Relaxed structures from a DFT study of interstitial H in amorphous In-Ga-Zn oxide (In:Ga:Zn = 4:2:3)

They can include metastable forms and reference structures, such as a clean host or a free molecule. Learned potentials proposed many of the starting structures, and made any amorphous part.

A periodic cell (Ga16HIn32O96Zn24, charge -1), relaxed in r2SCAN:
169
Lattice="13.0016 0 0 0 13.0016 0 0 0 13.0016" pbc="T T T"
O 8.53 0.995 0.073
In 5.176 1.883 0.203
Zn 10.057 4.467 0.328
O 7.837 8.645 0.259
In 7.514 10.703 0.289
O 9.734 6.315 0.541
O 1.473 12.502 0.663
O 12.386 1.712 0.781
O 3.263 2.428 0.819
O 4.531 7.89 0.813
O 11.187 11.941 0.919
Ga 2.2 3.89 1.024
O 5.769 4.96 1.01
Ga 4.23 9.672 1.196
O 2.887 5.542 1.319
Zn 1.484 6.894 1.292
O 12.601 7.173 1.353
O 10.636 9.414 1.55
O 5.66 10.78 1.453
Zn 12.732 12.92 1.462
Ga 4.547 6.231 1.586
O 6.018 1.023 1.825
In 8.902 7.735 1.876
O 8.179 11.729 2.047
In 8.061 0.995 2.09
Ga 12.487 3.009 2.054
O 11.011 4.128 2.055
O 2.839 10.118 2.283
Zn 5.066 12.447 2.318
Zn 10.019 11.195 2.44
Zn 2.061 11.88 2.407
O 1.072 3.797 2.467
Ga 11.963 8.447 2.46
O 8.229 3.079 2.566
In 6.755 4.509 2.911
O 7.644 6.449 2.921
O 3.355 0.101 3.112
O 9.703 0.808 3.355
Zn 11.197 5.66 3.384
O 4.987 6.241 3.351
O 2.03 7.221 3.402
O 10.626 7.507 3.366
O 8.505 9.244 3.41
O 0.323 12.355 3.376
O 0.065 9.467 3.512
Zn 3.834 1.941 3.744
Zn 2.035 9.127 3.715
O 12.247 2.43 3.837
In 10.003 2.914 3.759
H 1.201 6.804 3.76
O 5.251 3.232 3.878
In 7.192 10.79 3.857
O 5.635 12.111 4.147
O 10.657 11.11 4.297
O 12.913 5.793 4.405
Ga 12.487 10.993 4.376
In 6.529 7.278 4.485
Zn 0.51 0.965 4.562
In 0.775 3.927 4.629
O 2.099 2.351 4.731
O 9.991 4.808 4.67
In 3.46 5.897 4.744
O 5.995 9.283 4.656
In 9.794 8.71 4.946
O 6.989 4.763 5.111
In 3.648 12.202 5.077
O 2.847 10.201 5.191
In 9.922 12.967 5.3
O 7.97 12.048 5.483
O 4.455 1.125 5.571
Ga 5.928 3.275 5.606
Zn 6.314 0.174 5.727
O 9.956 2.143 5.775
Ga 8.654 5.272 5.812
O 8.363 7.172 5.797
O 1.786 0.033 5.996
O 12.041 0.42 6.003
O 4.881 7.192 5.953
O 11.34 8.153 6.203
O 12.889 10.761 6.201
In 12.76 6.653 6.29
In 4.779 9.436 6.324
O 6.89 1.922 6.535
O 12.948 3.279 6.541
O 1.209 8.134 6.559
In 2.809 1.793 6.692
Ga 11.581 2.138 6.72
Ga 1.736 9.848 6.672
O 9.327 9.803 6.735
O 4.933 11.615 6.789
O 4.86 3.573 7.091
O 1.591 5.643 7.125
Ga 0.424 12.389 7.109
Zn 3.309 4.709 7.212
O 8.678 4.413 7.417
Zn 8.455 11.414 7.375
O 9.407 0.099 7.52
In 8.712 2.281 7.544
In 8.232 8.249 7.671
In 11.488 9.543 7.724
Zn 5.501 6.946 7.791
O 6.225 9.015 7.836
O 3.277 9.161 7.805
O 11.975 5.666 7.947
O 1.649 11.141 7.99
O 2.264 3.128 8.18
O 10.699 2.311 8.439
In 0.51 4.276 8.409
In 2.128 7.324 8.389
Ga 4.748 12.418 8.428
O 3.746 0.948 8.483
O 12.905 0.327 8.576
O 3.996 6.09 8.569
O 7.192 6.698 8.553
In 5.615 2.318 8.681
O 6.283 0.289 9.006
O 9.855 8.305 9.017
In 10.836 0.213 9.138
O 12.761 8.399 9.089
O 11.03 11.063 9.104
O 8.011 10.687 9.239
O 7.588 2.947 9.445
In 8.043 5.085 9.377
Ga 2.61 10.318 9.383
In 11.273 6.806 9.508
O 4.36 11.082 9.69
Zn 2.765 2.1 9.824
In 6.117 9.814 9.772
Zn 10.783 3.688 9.938
O 1.86 5.493 9.908
O 4.33 3.307 10.1
Ga 3.653 5.023 10.069
O 9.92 5.353 10.089
O 12.656 3.593 10.166
O 2.375 8.584 10.152
Zn 7.548 12.433 10.202
In 9.754 9.952 10.341
Zn 0.632 12.767 10.281
O 9.107 0.521 10.477
O 1.616 11.221 10.686
O 5.642 8.302 11.027
O 11.848 0.484 11.133
O 1.584 1.356 11.107
In 0.37 8.57 11.171
O 12.379 6.611 11.29
In 8.304 2.317 11.422
O 7.309 5.675 11.375
O 6.553 11.263 11.492
Zn 0.959 5.548 11.617
O 4.365 5.708 11.622
O 10.982 8.842 11.67
Zn 4.613 11.586 11.74
In 12.823 2.364 11.796
In 3.71 7.877 11.77
O 10.163 3.175 11.911
Zn 7.133 7.469 11.976
O 6.446 3.03 12.107
O 4.256 0.354 12.199
Ga 5.924 4.814 12.169
O 9.496 11.021 12.162
In 10.216 0.058 12.373
O 1.779 7.339 12.41
O 3.563 10.092 12.49
Zn 1.73 10.89 12.596
O 0.919 3.983 12.703
Zn 2.477 0.88 12.785
Zn 11.273 7.092 12.787
O 0.081 9.919 12.771
Ga 11.241 10.2 12.975

A periodic cell (Ga16HIn32O96Zn24, charge -1), relaxed in HSE06:
169
Lattice="13.0016 0 0 0 13.0016 0 0 0 13.0016" pbc="T T T"
O 8.555 1.006 0.07
In 5.171 1.872 0.207
O 7.818 8.645 0.287
In 7.503 10.694 0.295
Zn 10.025 4.465 0.367
O 9.733 6.322 0.571
O 1.476 12.5 0.656
O 12.407 1.724 0.776
O 3.267 2.443 0.785
O 4.505 7.891 0.809
O 11.18 11.939 0.894
Ga 2.193 3.892 1.023
O 5.784 4.986 1.017
Ga 4.214 9.675 1.178
O 2.885 5.541 1.318
Zn 1.488 6.901 1.275
O 12.613 7.209 1.346
O 5.635 10.789 1.407
Zn 12.727 12.917 1.44
O 10.646 9.416 1.548
Ga 4.541 6.235 1.584
O 6.037 1.021 1.811
In 8.892 7.736 1.888
O 8.168 11.722 2.045
In 8.068 1.015 2.069
Ga 12.491 3.008 2.059
O 11.017 4.123 2.071
O 2.834 10.129 2.271
Zn 5.104 12.44 2.334
Zn 10.011 11.176 2.434
Zn 2.073 11.905 2.401
O 8.23 3.105 2.545
O 1.082 3.78 2.476
Ga 11.958 8.452 2.469
In 6.758 4.517 2.917
O 7.634 6.465 2.94
O 3.383 0.088 3.132
O 4.981 6.251 3.347
O 9.664 0.845 3.364
Zn 11.201 5.654 3.415
O 2.03 7.227 3.413
O 10.63 7.5 3.364
O 8.555 9.264 3.421
O 0.332 12.362 3.367
O 0.053 9.479 3.515
Zn 2.027 9.139 3.697
Zn 3.834 1.937 3.778
O 12.246 2.433 3.837
In 9.993 2.924 3.757
H 1.212 6.804 3.766
O 5.267 3.222 3.885
In 7.239 10.789 3.898
O 5.656 12.082 4.159
O 10.674 11.183 4.281
O 12.919 5.781 4.44
Ga 12.488 11.011 4.374
In 6.515 7.269 4.496
Zn 0.508 0.96 4.567
In 0.759 3.911 4.639
O 9.969 4.801 4.67
In 3.468 5.88 4.734
O 6.053 9.279 4.695
O 2.091 2.35 4.756
In 9.782 8.644 4.965
O 6.982 4.765 5.11
In 3.666 12.188 5.082
O 2.858 10.193 5.192
In 9.929 12.99 5.289
O 7.996 12.052 5.488
O 4.455 1.107 5.582
Ga 5.939 3.272 5.612
Zn 6.33 0.172 5.722
O 9.965 2.146 5.773
Ga 8.641 5.26 5.821
O 8.358 7.156 5.807
O 4.886 7.198 5.947
O 1.798 0.017 6.002
O 12.053 0.435 6.004
O 11.348 8.147 6.205
O 12.891 10.765 6.196
In 12.777 6.656 6.313
In 4.807 9.435 6.333
O 6.915 1.919 6.509
O 12.926 3.305 6.55
O 1.177 8.152 6.646
In 2.811 1.764 6.695
Ga 11.58 2.142 6.728
Ga 1.758 9.847 6.675
O 9.322 9.771 6.726
O 4.936 11.606 6.794
O 4.882 3.554 7.103
O 1.603 5.654 7.144
Ga 0.426 12.379 7.103
Zn 3.311 4.682 7.216
O 8.668 4.393 7.415
Zn 8.501 11.403 7.377
O 9.417 0.109 7.511
In 8.717 2.278 7.536
In 8.22 8.237 7.677
In 11.477 9.543 7.716
Zn 5.507 6.927 7.78
O 3.301 9.157 7.793
O 6.23 8.998 7.855
O 12.004 5.694 7.974
O 1.655 11.13 7.987
O 2.249 3.111 8.153
O 10.693 2.307 8.439
In 0.517 4.288 8.412
In 2.189 7.314 8.376
Ga 4.751 12.419 8.426
O 3.747 0.941 8.479
O 7.199 6.662 8.521
O 12.884 0.295 8.57
O 4.01 6.072 8.572
In 5.616 2.318 8.689
O 6.273 0.3 9.007
O 9.812 8.298 9.027
In 10.826 0.218 9.134
O 12.671 8.45 9.131
O 10.978 11.068 9.07
O 8.002 10.681 9.242
O 7.579 2.95 9.449
In 8.043 5.076 9.378
Ga 2.613 10.322 9.381
In 11.253 6.825 9.51
O 4.374 11.074 9.677
Zn 2.764 2.102 9.807
In 6.118 9.814 9.775
O 1.879 5.476 9.911
Zn 10.787 3.692 9.955
O 9.918 5.358 10.048
O 4.327 3.302 10.085
Ga 3.666 5.019 10.079
O 2.357 8.582 10.125
O 12.662 3.588 10.165
Zn 7.544 12.425 10.194
In 9.753 9.948 10.33
Zn 0.628 12.779 10.275
O 9.096 0.526 10.476
O 1.664 11.267 10.675
O 5.631 8.311 11.026
O 11.832 0.504 11.128
O 1.582 1.367 11.101
In 0.36 8.548 11.156
O 12.364 6.617 11.288
In 8.293 2.316 11.423
O 7.303 5.679 11.371
O 6.558 11.249 11.495
Zn 0.941 5.541 11.596
O 4.38 5.707 11.622
O 10.925 8.83 11.684
Zn 4.618 11.575 11.742
In 12.84 2.366 11.794
In 3.704 7.882 11.764
O 10.11 3.213 11.906
Zn 7.118 7.475 11.984
O 6.438 3.025 12.123
O 9.486 11.019 12.146
O 4.267 0.342 12.218
Ga 5.935 4.814 12.181
In 10.205 0.04 12.352
O 1.781 7.341 12.386
O 3.548 10.078 12.474
Zn 1.715 10.892 12.574
O 0.909 3.99 12.71
O 0.054 9.934 12.688
Zn 2.485 0.876 12.77
Zn 11.261 7.108 12.796
Ga 11.221 10.192 12.961

A periodic cell (Ga16In32O96Zn24), relaxed in r2SCAN:
168
Lattice="13.0016 0 0 0 13.0016 0 0 0 13.0016" pbc="T T T"
O 8.446 0.906 0.015
Ga 11.227 10.199 0
In 5.174 1.883 0.232
O 7.837 8.669 0.253
In 7.52 10.733 0.301
O 9.678 6.238 0.648
O 1.423 12.576 0.624
Zn 9.648 4.283 0.679
O 12.346 1.715 0.816
O 3.269 2.42 0.826
O 4.524 7.917 0.884
O 11.123 11.933 0.948
O 5.747 5.065 1.032
Ga 2.226 3.89 1.064
Ga 4.233 9.708 1.22
O 2.881 5.545 1.323
O 12.553 7.127 1.346
Zn 1.47 6.914 1.458
O 10.613 9.372 1.541
O 5.681 10.796 1.462
Zn 12.674 12.903 1.463
Ga 4.493 6.276 1.714
O 6.027 1.043 1.856
In 8.864 7.749 1.887
In 8.064 1.035 2.031
Ga 12.532 2.991 2.107
O 11.043 4.077 2.102
O 8.167 11.761 2.065
O 8.371 3.268 2.183
O 2.893 10.339 2.274
Zn 5.091 12.448 2.348
Zn 2.061 12.064 2.37
O 1.132 3.734 2.522
Ga 11.948 8.415 2.452
Zn 9.942 11.059 2.484
In 6.794 4.521 2.856
O 7.529 6.524 2.922
O 3.396 0.161 3.134
O 2.149 7.483 3.239
Zn 11.125 5.66 3.288
O 9.553 0.928 3.426
O 10.607 7.513 3.403
O 8.592 9.336 3.396
O 0.321 12.372 3.378
O 4.839 6.193 3.505
O 12.999 9.489 3.503
Zn 1.982 9.313 3.59
Zn 3.876 1.962 3.771
In 10.049 2.936 3.775
O 5.389 3.145 3.834
O 12.262 2.389 3.881
In 7.183 10.774 3.886
O 5.61 12.063 4.181
O 10.645 11.2 4.315
O 12.748 5.635 4.352
Ga 12.461 11.021 4.371
Zn 0.521 0.952 4.582
O 9.867 4.83 4.589
In 6.443 7.19 4.578
In 0.815 3.911 4.687
O 2.116 2.305 4.763
In 3.196 6.651 4.763
O 6.068 9.239 4.763
In 9.761 8.655 4.984
O 6.958 4.814 5.073
In 3.634 12.199 5.078
O 2.854 10.184 5.218
In 9.889 12.99 5.316
O 7.951 12.034 5.519
O 4.478 1.12 5.598
Ga 5.973 3.278 5.584
Zn 6.31 0.167 5.746
O 9.998 2.157 5.804
O 2.193 5.191 5.798
Ga 8.615 5.281 5.811
O 8.335 7.176 5.834
O 12.059 0.387 6.028
In 12.833 6.73 6.012
O 4.77 7.268 6.046
O 1.796 12.991 6.035
O 12.894 10.679 6.186
O 11.345 8.098 6.265
In 4.787 9.501 6.388
O 6.925 1.928 6.533
O 1.47 7.918 6.477
O 12.897 3.324 6.642
In 2.813 1.762 6.701
Ga 1.771 9.758 6.693
Ga 11.6 2.087 6.774
O 9.334 9.775 6.756
O 4.915 11.634 6.824
O 4.928 3.599 7.067
Ga 0.42 12.331 7.125
Zn 3.375 4.677 7.196
O 8.639 4.407 7.392
Zn 8.465 11.404 7.391
O 9.416 0.094 7.526
In 8.741 2.288 7.561
In 8.204 8.24 7.726
In 11.466 9.581 7.718
O 6.186 9.006 7.911
O 3.242 9.16 7.882
O 12.908 6.024 8.004
Zn 5.358 7.056 7.952
O 1.548 11.041 8.021
O 2.305 3.187 8.152
O 3.757 0.972 8.489
O 10.707 2.309 8.487
In 0.491 4.089 8.534
O 3.778 6.127 8.502
O 7.113 6.668 8.529
Ga 4.75 12.429 8.468
O 12.915 0.331 8.573
In 5.656 2.33 8.633
In 1.84 7.322 8.576
O 6.293 0.296 9.016
O 9.916 8.276 8.998
O 12.834 8.494 9.112
O 11.024 11.069 9.116
In 10.841 0.217 9.156
O 8.022 10.638 9.251
O 7.588 2.968 9.438
In 8.06 5.107 9.369
In 11.438 6.827 9.414
Ga 2.586 10.301 9.419
O 10.056 5.364 9.716
O 4.343 11.092 9.714
In 6.103 9.829 9.841
Zn 2.85 2.11 9.852
O 1.802 5.428 9.93
O 4.362 3.353 10.035
Ga 3.621 5.039 10.049
Zn 10.691 3.637 10.151
Zn 7.564 12.408 10.195
O 12.574 3.579 10.266
O 2.332 8.583 10.252
Zn 0.638 12.777 10.279
In 9.78 9.914 10.352
O 9.107 0.513 10.465
O 1.64 11.26 10.717
O 5.608 8.278 11.041
O 1.607 1.382 11.068
O 11.85 0.503 11.159
O 12.367 6.594 11.287
In 0.335 8.573 11.313
In 8.198 2.278 11.411
O 7.324 5.689 11.367
O 6.546 11.272 11.498
O 4.353 5.732 11.579
Zn 0.972 5.576 11.721
O 11.03 8.834 11.687
Zn 4.597 11.599 11.757
In 12.881 2.335 11.867
In 3.685 7.875 11.852
O 9.92 3.284 11.961
Zn 7.119 7.483 11.992
O 6.392 3.075 12.135
O 4.268 0.384 12.168
Ga 5.91 4.868 12.192
O 9.494 10.997 12.152
In 10.194 0.034 12.363
O 1.747 7.323 12.5
O 3.562 10.099 12.508
Zn 1.737 10.922 12.627
O 0.955 3.963 12.729
Zn 2.493 0.903 12.759
Zn 11.209 6.928 12.801
O 0.083 9.965 12.86
